Relaxed surfaces of BaCaGaF7 (P2/c)

Miller indices refer to the conventional cell with roughly a = 5.5 Å, b = 5.5 Å, c = 19.9 Å, beta = 103.6°. A slab's termination, or an adsorbate's site, needn't be the most stable one. Unless it was free, the lattice is the bulk crystal's, which may come from another functional.

A (001) slab (4 Ba, 4 Ca, 28 F and 4 Ga atoms), relaxed in r2SCAN:
40
Lattice="5.4 0 0 0 5.4168 0 0 0 32.6043" pbc="T T F"
F 5.345 2.29 7.935
F 2.691 1.513 7.963
F 4.585 5.05 8.056
Ba 1.783 4.139 8.284
Ga 4.258 1.244 8.963
F 3.644 2.679 10.094
F 3.098 0.148 10.191
F 0.212 0.726 10.22
F 0.955 3.439 10.496
Ca 1.93 1.726 11.55
Ca 4.598 4.312 11.549
F 2.904 3.398 12.67
F 3.627 0.696 12.836
F 0.749 0.132 12.917
F 0.195 2.664 12.971
Ga 4.989 1.225 14.037
Ba 2.061 4.12 15.001
F 4.634 5.109 15.093
F 1.067 1.529 15.19
F 3.921 2.221 15.15
F 0.481 3.888 17.414
F 2.313 0.308 17.511
F 3.027 3.196 17.454
Ba 4.886 1.297 17.603
Ga 1.958 4.191 18.568
F 1.352 2.753 19.633
F 0.798 5.285 19.687
F 3.32 4.721 19.768
F 4.044 2.019 19.934
Ca 2.35 1.105 21.055
Ca 5.018 3.691 21.054
F 0.592 1.978 22.108
F 1.335 4.691 22.384
F 3.85 5.268 22.414
F 3.304 2.737 22.51
Ga 2.689 4.173 23.642
Ba 5.165 1.278 24.321
F 2.362 0.367 24.549
F 4.257 3.903 24.641
F 1.602 3.127 24.67
